Relaxed surfaces of WFeP (Pnma)

Miller indices refer to the conventional cell with roughly a = 5.8 Å, b = 3.6 Å, c = 6.7 Å. A slab's termination, or an adsorbate's site, needn't be the most stable one. Unless it was free, the lattice is the bulk crystal's, which may come from another functional.

A (301) slab (24 Fe, 24 P and 24 W atoms), relaxed in PBEsol:
72
Lattice="3.6472 0 0 0 20.8216 0 0 0 26.65" pbc="T T F"
P 2.735 5.441 7.556
W 2.735 7.756 8.373
P 0.912 2.168 8.456
Fe 0.912 20.751 8.511
W 0.912 17.994 8.615
P 2.735 10.636 8.671
Fe 2.735 3.444 8.771
Fe 0.912 9.28 8.768
P 2.735 19.55 8.912
W 2.735 15.47 9.034
Fe 2.735 12.926 9.056
W 0.912 5.318 9.183
W 2.735 1.066 9.958
P 0.912 7.556 10.034
W 0.912 11.602 10.217
Fe 0.912 14.298 10.153
P 0.912 16.495 10.407
Fe 0.912 3.027 10.537
Fe 2.735 17.788 10.58
P 2.735 4.34 10.726
W 2.735 9.26 10.774
Fe 2.735 6.589 10.859
W 0.912 19.769 10.903
P 2.735 13.22 11.132
P 0.912 1.238 11.819
W 2.735 15.514 11.909
W 0.912 5.155 12.248
Fe 0.912 7.875 12.171
P 0.912 10.106 12.268
Fe 2.735 11.402 12.412
Fe 0.912 17.43 12.37
P 2.735 18.805 12.468
Fe 2.735 0.196 12.603
W 2.735 2.864 12.616
W 0.912 13.344 12.793
P 2.735 6.833 13.015
P 0.912 15.621 13.635
W 2.735 9.11 13.857
Fe 0.912 1.436 14.047
W 0.912 19.589 14.034
P 0.912 3.649 14.182
Fe 0.912 11.052 14.238
Fe 2.735 5.024 14.28
P 2.735 12.348 14.382
W 2.735 17.299 14.402
Fe 2.735 14.579 14.479
W 0.912 6.939 14.741
P 2.735 0.394 14.831
P 0.912 9.234 15.518
W 2.735 2.685 15.747
Fe 0.912 15.865 15.791
W 0.912 13.194 15.876
P 0.912 18.113 15.924
Fe 0.912 4.666 16.07
Fe 2.735 19.427 16.113
P 2.735 5.959 16.243
W 2.735 10.852 16.433
Fe 2.735 8.156 16.497
P 2.735 14.898 16.616
W 0.912 0.566 16.692
W 2.735 17.135 17.467
W 0.912 6.984 17.616
Fe 0.912 9.528 17.594
P 0.912 2.904 17.738
Fe 2.735 13.174 17.882
Fe 0.912 19.01 17.879
W 2.735 4.46 18.035
P 0.912 11.818 17.979
Fe 2.735 1.703 18.139
P 2.735 20.286 18.194
W 0.912 14.698 18.277
P 0.912 17.013 19.095
